Relaxed structures: Fm-3m Au(111) on F-43m BAs(111)B

16 cells of Au(111) on 12 of BAs(111)B, with [1-10] along [1-21]; the film is strained by +0.7% and +0.7% in the plane and −1.0% along its normal. The learned potential PET-MAD placed the film on the substrate, for up to three pairs of terminations. DFT then relaxed up to 6 Å on each side of the interface, with the rest of the substrate held and the rest of the film rigid, and the same atoms of each slab alone.

The interface (As96Au80B96), relaxed in r2SCAN+rVV10:
272
Lattice="0 11.7097 0 -10.1409 -5.8548 0 0 0 46.08" pbc="T T F"
B -8.447 -4.798 7.119
B -10.07 -1.989 7.118
B -6.825 -1.984 7.12
B -5.067 1.057 7.119
B -6.69 3.866 7.118
B -3.445 3.871 7.12
B -1.687 6.912 7.119
B -3.31 9.72 7.118
B -0.064 9.726 7.12
As -5.067 -0.972 7.321
As -8.448 -0.839 7.26
As -1.688 -0.839 7.26
As -10.026 1.893 7.259
As -6.873 1.886 7.261
As -3.265 1.893 7.259
As -0.113 1.885 7.261
As -8.447 4.883 7.321
As -1.687 4.883 7.321
As -5.068 5.016 7.26
As -6.646 7.748 7.259
As -3.493 7.74 7.261
B -8.447 -0.965 9.408
B -1.687 -0.965 9.408
B -10.131 1.949 9.41
B -6.765 1.949 9.409
B -3.371 1.949 9.41
B -0.004 1.949 9.409
B -5.067 4.89 9.408
B -6.751 7.804 9.41
B -3.385 7.804 9.409
B -5.067 -0.973 9.466
B -8.447 4.881 9.466
B -1.687 4.881 9.466
As -8.448 -2.924 10.101
As -10.134 0.005 10.115
As -6.761 0.005 10.115
As -3.373 0.005 10.115
As -0.001 0.005 10.115
As -8.448 2.926 10.115
As -5.068 2.931 10.101
As -1.688 2.926 10.115
As -6.753 5.86 10.115
As -3.381 5.86 10.115
As -5.068 8.781 10.115
As -1.687 8.786 10.101
B -8.451 -2.927 12.172
B -5.07 -2.927 12.172
B -6.761 0 12.172
B -3.38 0 12.172
B 0 0 12.172
B -8.451 2.927 12.172
B -5.07 2.927 12.172
B -1.69 2.927 12.172
B -6.761 5.855 12.172
B -3.38 5.855 12.172
B 0 5.855 12.172
B -1.69 8.782 12.172
As -8.451 -4.879 12.862
As -6.761 -1.952 12.862
As -3.38 -1.952 12.862
As -8.451 0.976 12.862
As -5.07 0.976 12.862
As -1.69 0.976 12.862
As -6.761 3.903 12.862
As -3.38 3.903 12.862
As 0 3.903 12.862
As -5.07 6.831 12.862
As -1.69 6.831 12.862
As 0 9.758 12.862
B -8.451 -4.879 14.932
B -6.761 -1.952 14.932
B -3.38 -1.952 14.932
B -8.451 0.976 14.932
B -5.07 0.976 14.932
B -1.69 0.976 14.932
B -6.761 3.903 14.932
B -3.38 3.903 14.932
B 0 3.903 14.932
B -5.07 6.831 14.932
B -1.69 6.831 14.932
B 0 9.758 14.932
As -6.761 -3.903 15.622
As -8.451 -0.976 15.622
As -5.07 -0.976 15.622
As -1.69 -0.976 15.622
As -6.761 1.952 15.622
As -3.38 1.952 15.622
As 0 1.952 15.622
As -8.451 4.879 15.622
As -5.07 4.879 15.622
As -1.69 4.879 15.622
As -3.38 7.807 15.622
As 0 7.807 15.622
B -6.761 -3.903 17.692
B -8.451 -0.976 17.692
B -5.07 -0.976 17.692
B -1.69 -0.976 17.692
B -6.761 1.952 17.692
B -3.38 1.952 17.692
B 0 1.952 17.692
B -8.451 4.879 17.692
B -5.07 4.879 17.692
B -1.69 4.879 17.692
B -3.38 7.807 17.692
B 0 7.806 17.692
As -8.451 -2.927 18.382
As -5.07 -2.927 18.382
As -6.761 0 18.382
As -3.38 0 18.382
As 0 0 18.382
As -8.451 2.927 18.382
As -5.07 2.927 18.382
As -1.69 2.927 18.382
As -6.761 5.855 18.382
As -3.38 5.855 18.382
As 0 5.855 18.382
As -1.69 8.782 18.382
B -8.451 -2.927 20.452
B -5.07 -2.927 20.452
B -6.761 0 20.452
B -3.38 0 20.452
B 0 0 20.452
B -8.451 2.927 20.452
B -5.07 2.927 20.452
B -1.69 2.927 20.452
B -6.761 5.855 20.452
B -3.38 5.855 20.452
B 0 5.855 20.452
B -1.69 8.782 20.452
As -8.451 -4.879 21.142
As -6.761 -1.952 21.142
As -3.38 -1.952 21.142
As -8.451 0.976 21.142
As -5.07 0.976 21.142
As -1.69 0.976 21.142
As -6.761 3.903 21.142
As -3.38 3.903 21.142
As 0 3.903 21.142
As -5.07 6.831 21.142
As -1.69 6.831 21.142
As 0 9.758 21.142
B -8.444 -4.872 23.22
B -6.761 -1.961 23.21
B -3.375 -1.949 23.217
B -8.456 0.974 23.177
B -5.073 0.973 23.21
B -1.679 0.987 23.198
B -6.765 3.904 23.218
B -3.378 3.908 23.221
B -0.016 3.908 23.214
B -5.063 6.824 23.216
B -1.696 6.821 23.216
B -0.002 9.765 23.21
As -8.463 -0.967 23.849
As -10.136 -3.892 23.911
As -5.073 -0.981 23.89
As -1.689 -0.946 23.906
As -10.138 1.942 23.855
As -6.785 1.94 23.89
As -3.369 1.95 23.871
As -8.454 4.886 23.901
As -5.071 4.874 23.919
As -6.738 7.794 23.927
As -3.377 7.804 23.912
As -1.699 4.879 23.966
B -8.473 -0.953 25.881
B -10.13 1.933 25.892
B -3.362 1.939 25.914
B -5.076 -0.989 25.952
B -1.679 -0.915 25.992
B -6.811 1.922 25.974
B 0.001 1.97 25.996
B -8.46 4.896 25.966
B -5.084 4.876 26.007
B -6.709 7.787 26.02
B -3.386 7.804 25.994
B -1.704 4.878 26.112
As -1.653 8.8 26.531
As -8.414 -2.878 26.57
As -6.791 -0.057 26.61
As -8.508 2.949 26.635
As -5.079 2.868 26.551
As -10.103 -5.808 26.713
As -5.023 -2.9 26.729
As -10.116 0.023 26.702
As -3.428 0.022 26.662
As -1.703 2.885 26.741
As -6.777 5.806 26.744
As -3.429 5.873 26.768
B -7.971 -2.488 28.509
B -5.159 2.277 28.469
B -1.195 9.059 28.459
Au -6.975 -0.705 29.097
Au -4.254 0.456 29.12
Au -9.304 3.285 29.08
Au -9.733 -5.51 29.239
Au -9.62 0.363 29.226
Au -1.918 2.093 29.234
Au -6.859 4.944 29.235
Au -4.314 6.337 29.228
Au -4.676 -2.554 29.271
Au -7.101 -4.053 29.579
Au -2.02 -1.097 29.574
Au -6.904 2.045 29.584
Au -1.898 4.879 29.636
Au -9.654 -2.482 29.715
Au -4.32 3.595 29.783
Au -1.908 7.651 29.759
Au -8.712 4.837 31.612
Au -8.739 1.939 31.726
Au -6.226 -2.432 31.782
Au -3.726 -1.038 31.773
Au -8.613 -0.918 31.791
Au -6.137 0.448 31.785
Au -1.104 0.48 31.765
Au -3.621 1.809 31.816
Au -6.146 6.287 31.815
Au -3.748 7.845 31.824
Au -8.728 -4.014 31.899
Au -1.174 3.342 31.93
Au -6.215 3.451 31.921
Au -1.003 6.276 31.95
Au -1.058 9.285 31.926
Au -3.601 4.995 31.963
Au -7.874 -2.468 34.187
Au -5.339 -1.005 34.187
Au -7.874 0.459 34.187
Au -2.804 0.459 34.187
Au -5.339 1.923 34.187
Au -0.268 1.923 34.187
Au -7.874 3.387 34.187
Au -2.804 3.387 34.187
Au -5.339 4.85 34.187
Au -0.268 4.85 34.187
Au -7.874 6.314 34.187
Au -2.804 6.314 34.187
Au -5.339 7.778 34.187
Au -0.268 7.778 34.187
Au -2.804 9.241 34.187
Au -0.268 10.705 34.187
Au -9.564 -5.398 36.533
Au -7.029 -3.934 36.533
Au -9.564 -2.47 36.533
Au -4.494 -2.47 36.533
Au -7.029 -1.007 36.533
Au -1.958 -1.007 36.533
Au -9.564 0.457 36.533
Au -4.494 0.457 36.533
Au -7.029 1.921 36.533
Au -1.958 1.921 36.533
Au -9.564 3.384 36.533
Au -4.494 3.384 36.533
Au -7.029 4.848 36.533
Au -1.958 4.848 36.533
Au -4.494 6.312 36.533
Au -1.958 7.776 36.533
Au -8.718 -3.93 38.933
Au -6.183 -2.466 38.933
Au -8.718 -1.003 38.933
Au -3.647 -1.003 38.933
Au -6.183 0.461 38.933
Au -1.112 0.461 38.933
Au -8.718 1.925 38.933
Au -3.647 1.925 38.933
Au -6.183 3.389 38.933
Au -1.112 3.389 38.933
Au -8.718 4.852 38.933
Au -3.647 4.852 38.933
Au -6.183 6.316 38.933
Au -1.112 6.316 38.933
Au -3.647 7.78 38.933
Au -1.112 9.243 38.933

The strained slab of Fm-3m Au(111) alone (Au80), relaxed in r2SCAN+rVV10:
80
Lattice="0 11.7097 0 -10.1409 -5.8548 0 0 0 23.04" pbc="T T F"
Au -9.571 -5.377 6.838
Au -7.036 -3.914 6.839
Au -9.57 -2.449 6.838
Au -4.499 -2.449 6.839
Au -7.035 -0.986 6.839
Au -1.964 -0.986 6.839
Au -9.57 0.478 6.839
Au -4.5 0.478 6.839
Au -7.035 1.942 6.838
Au -1.965 1.942 6.838
Au -9.569 3.406 6.839
Au -4.5 3.405 6.838
Au -7.035 4.869 6.838
Au -1.965 4.869 6.839
Au -4.5 6.333 6.839
Au -1.964 7.796 6.839
Au -8.717 -3.894 9.199
Au -6.181 -2.431 9.199
Au -8.716 -0.967 9.2
Au -3.646 -0.967 9.2
Au -6.181 0.497 9.199
Au -1.111 0.497 9.2
Au -8.716 1.961 9.199
Au -3.646 1.961 9.199
Au -6.181 3.424 9.2
Au -1.111 3.424 9.199
Au -8.716 4.888 9.199
Au -3.646 4.888 9.199
Au -6.181 6.352 9.2
Au -1.11 6.351 9.2
Au -3.646 7.815 9.2
Au -1.111 9.279 9.2
Au -7.871 -2.426 11.525
Au -5.336 -0.963 11.525
Au -7.871 0.501 11.525
Au -2.801 0.501 11.525
Au -5.336 1.965 11.525
Au -0.266 1.965 11.525
Au -7.871 3.428 11.525
Au -2.801 3.428 11.525
Au -5.336 4.892 11.525
Au -0.266 4.892 11.525
Au -7.871 6.356 11.525
Au -2.801 6.356 11.525
Au -5.336 7.819 11.525
Au -0.266 7.819 11.525
Au -2.801 9.283 11.525
Au -0.266 10.747 11.525
Au -9.561 -5.356 13.871
Au -7.026 -3.892 13.871
Au -9.561 -2.429 13.871
Au -4.491 -2.429 13.871
Au -7.026 -0.965 13.871
Au -1.956 -0.965 13.871
Au -9.561 0.499 13.871
Au -4.491 0.499 13.871
Au -7.026 1.962 13.871
Au -1.956 1.963 13.871
Au -9.561 3.426 13.871
Au -4.491 3.426 13.871
Au -7.026 4.89 13.871
Au -1.956 4.89 13.871
Au -4.491 6.354 13.871
Au -1.956 7.817 13.871
Au -8.715 -3.888 16.27
Au -6.18 -2.424 16.27
Au -8.715 -0.961 16.27
Au -3.644 -0.961 16.27
Au -6.18 0.503 16.27
Au -1.109 0.503 16.27
Au -8.715 1.967 16.27
Au -3.644 1.967 16.27
Au -6.18 3.43 16.27
Au -1.109 3.43 16.27
Au -8.715 4.894 16.27
Au -3.644 4.894 16.27
Au -6.18 6.358 16.27
Au -1.109 6.358 16.27
Au -3.644 7.821 16.27
Au -1.109 9.285 16.27

The interface (As96Au80B96), relaxed in r2SCAN+rVV10:
272
Lattice="0 11.7097 0 -10.1409 -5.8548 0 0 0 48" pbc="T T F"
As -5.043 -2.898 7.171
As -8.424 2.957 7.171
As -1.663 2.957 7.171
B -6.549 -3.782 8.659
B -5.053 -1.204 8.723
B -9.93 2.073 8.659
B -6.967 2.083 8.671
B -3.169 2.073 8.659
B -0.207 2.083 8.671
B -8.433 4.651 8.723
B -1.673 4.651 8.723
B -3.587 7.938 8.671
B -8.432 -0.959 8.954
B -1.672 -0.959 8.954
B -5.052 4.896 8.954
As -10.099 -5.822 9.183
As -8.44 -2.928 9.184
As -6.718 0.033 9.183
As -3.383 0.029 9.183
As -5.059 2.927 9.184
As -6.764 5.884 9.183
As -3.338 5.888 9.183
As -0.003 5.883 9.183
As -1.679 8.782 9.184
As -5.09 -2.916 9.817
As -8.47 2.939 9.817
As -1.709 2.939 9.817
B -10.138 -5.841 11.388
B -8.453 -2.939 11.405
B -6.758 0.014 11.388
B -3.381 0.015 11.387
B -5.073 2.916 11.405
B -6.762 5.87 11.387
B -3.377 5.869 11.388
B -0.001 5.87 11.387
B -1.692 8.77 11.405
B -8.448 2.915 11.736
B -1.687 2.915 11.736
B -5.067 8.77 11.736
As -5.068 0.97 12.106
As -8.448 6.825 12.106
As -1.688 6.825 12.106
As -10.119 -1.923 12.163
As -6.786 -1.936 12.159
As -3.358 -1.923 12.163
As -8.451 0.942 12.166
As -1.691 0.942 12.166
As -6.738 3.932 12.163
As -3.405 3.919 12.159
As -5.071 6.797 12.166
As -0.025 9.773 12.159
B -8.451 -4.879 14.221
B -6.761 -1.952 14.221
B -3.38 -1.952 14.221
B -8.451 0.976 14.221
B -5.07 0.976 14.221
B -1.69 0.976 14.221
B -6.761 3.903 14.221
B -3.38 3.903 14.221
B 0 3.903 14.221
B -5.07 6.831 14.221
B -1.69 6.831 14.221
B 0 9.758 14.221
As -6.761 -3.903 14.911
As -8.451 -0.976 14.911
As -5.07 -0.976 14.911
As -1.69 -0.976 14.911
As -6.761 1.952 14.911
As -3.38 1.952 14.911
As 0 1.952 14.911
As -8.451 4.879 14.911
As -5.07 4.879 14.911
As -1.69 4.879 14.911
As -3.38 7.807 14.911
As 0 7.807 14.911
B -6.761 -3.903 16.981
B -8.451 -0.976 16.981
B -5.07 -0.976 16.981
B -1.69 -0.976 16.981
B -6.761 1.952 16.981
B -3.38 1.952 16.981
B 0 1.952 16.981
B -8.451 4.879 16.981
B -5.07 4.879 16.981
B -1.69 4.879 16.981
B -3.38 7.807 16.981
B 0 7.806 16.981
As -8.451 -2.927 17.671
As -5.07 -2.927 17.671
As -6.761 0 17.671
As -3.38 0 17.671
As 0 0 17.671
As -8.451 2.927 17.671
As -5.07 2.927 17.671
As -1.69 2.927 17.671
As -6.761 5.855 17.671
As -3.38 5.855 17.671
As 0 5.855 17.671
As -1.69 8.782 17.671
B -8.451 -2.927 19.741
B -5.07 -2.927 19.741
B -6.761 0 19.741
B -3.38 0 19.741
B 0 0 19.741
B -8.451 2.927 19.741
B -5.07 2.927 19.741
B -1.69 2.927 19.741
B -6.761 5.855 19.741
B -3.38 5.855 19.741
B 0 5.855 19.741
B -1.69 8.782 19.741
As -8.451 -4.879 20.431
As -6.761 -1.952 20.431
As -3.38 -1.952 20.431
As -8.451 0.976 20.431
As -5.07 0.976 20.431
As -1.69 0.976 20.431
As -6.761 3.903 20.431
As -3.38 3.903 20.431
As 0 3.903 20.431
As -5.07 6.831 20.431
As -1.69 6.831 20.431
As 0 9.758 20.431
B -8.451 -4.879 22.501
B -6.761 -1.952 22.501
B -3.38 -1.952 22.501
B -8.451 0.976 22.501
B -5.07 0.976 22.501
B -1.69 0.976 22.501
B -6.761 3.903 22.501
B -3.38 3.903 22.501
B 0 3.903 22.501
B -5.07 6.831 22.501
B -1.69 6.831 22.501
B 0 9.758 22.501
As -6.761 -3.903 23.191
As -8.451 -0.976 23.191
As -5.07 -0.976 23.191
As -1.69 -0.976 23.191
As -6.761 1.952 23.191
As -3.38 1.952 23.191
As 0 1.952 23.191
As -8.451 4.879 23.191
As -5.07 4.879 23.191
As -1.69 4.879 23.191
As -3.38 7.807 23.191
As 0 7.806 23.191
B -6.757 -3.901 25.154
B -3.384 1.953 25.153
B 0 7.801 25.153
B -8.452 -0.976 25.308
B -5.071 -0.979 25.308
B -0.001 1.944 25.309
B -6.759 1.952 25.307
B -8.459 4.883 25.308
B -5.071 4.876 25.308
B -1.689 4.88 25.308
B -3.382 7.807 25.309
B -1.683 10.736 25.309
As -8.409 -2.957 25.945
As -3.377 0.049 25.942
As -8.496 2.905 25.941
As -1.732 2.899 25.944
As -6.765 5.904 25.942
As -1.644 8.758 25.946
As -5.115 -2.954 25.978
As -6.761 0 25.978
As -0.001 0 26.027
As -5.026 2.9 25.978
As -3.381 5.853 25.978
As 0 5.905 25.977
B -3.362 0.836 27.848
B -9.179 2.518 27.846
B -2.409 2.491 27.85
B -6.772 6.691 27.848
B -7.729 -3.361 27.85
B -10.136 0.87 27.909
B -4.314 2.488 27.907
B -5.824 8.343 27.91
B -0.953 8.371 27.852
B -6.76 0.003 28.021
B -3.384 5.851 28.021
B -0.001 0.001 28.122
As -6.835 -1.869 28.912
As -5.099 0.857 28.907
As -8.332 1.003 28.901
As -1.654 0.951 28.945
As -10.13 3.938 28.946
As -3.298 3.985 28.908
As -5.033 6.714 28.899
As -8.479 6.807 28.947
As -1.799 6.848 28.91
Au -5.018 -2.871 31.298
Au -7.596 -1.543 31.303
Au -4.989 0.085 31.305
Au -7.712 1.5 31.3
Au -5.179 2.994 31.268
Au -2.596 4.275 31.313
Au -0.014 5.778 31.3
Au -5.147 5.967 31.307
Au -2.44 7.333 31.303
Au -7.746 -4.457 31.371
Au -2.588 -1.487 31.374
Au -2.396 1.386 31.373
Au -0.011 2.984 31.36
Au -7.581 4.38 31.353
Au -0.018 8.943 31.368
Au -0.004 0.004 31.566
Au -6.77 0.004 33.638
Au -4.27 4.423 33.648
Au -6.762 -2.959 33.672
Au -9.268 -1.433 33.679
Au -4.29 -1.434 33.682
Au -9.344 1.46 33.664
Au -4.22 1.512 33.654
Au -6.774 2.873 33.681
Au -1.721 2.934 33.706
Au -1.725 5.808 33.658
Au -6.751 5.861 33.703
Au -4.2 7.331 33.654
Au -1.7 8.752 33.708
Au -9.312 -4.347 33.773
Au -1.744 -0.032 33.776
Au -9.264 4.371 33.77
Au -8.479 -2.954 36.026
Au -5.944 -1.491 36.026
Au -8.479 -0.027 36.026
Au -3.409 -0.027 36.026
Au -5.944 1.437 36.026
Au -0.874 1.437 36.026
Au -8.479 2.9 36.026
Au -3.409 2.9 36.026
Au -5.944 4.364 36.026
Au -0.874 4.364 36.026
Au -8.479 5.828 36.026
Au -3.409 5.828 36.026
Au -5.944 7.292 36.026
Au -0.874 7.292 36.026
Au -3.409 8.755 36.026
Au -0.874 10.219 36.026
Au -7.634 -1.493 38.371
Au -5.099 -0.029 38.371
Au -7.634 1.435 38.371
Au -2.564 1.435 38.371
Au -5.099 2.898 38.371
Au -0.029 2.898 38.371
Au -7.634 4.362 38.371
Au -2.564 4.362 38.371
Au -5.099 5.826 38.371
Au -0.029 5.826 38.371
Au -7.634 7.289 38.371
Au -2.564 7.289 38.371
Au -5.099 8.753 38.371
Au -0.029 8.753 38.371
Au -2.564 10.217 38.371
Au -0.029 11.68 38.371
Au -9.323 -4.416 40.771
Au -6.788 -2.953 40.771
Au -9.323 -1.489 40.771
Au -4.253 -1.489 40.771
Au -6.788 -0.025 40.771
Au -1.718 -0.025 40.771
Au -9.323 1.439 40.771
Au -4.253 1.439 40.771
Au -6.788 2.902 40.771
Au -1.718 2.902 40.771
Au -9.323 4.366 40.771
Au -4.253 4.366 40.771
Au -6.788 5.83 40.771
Au -1.718 5.83 40.771
Au -4.253 7.294 40.771
Au -1.718 8.757 40.771
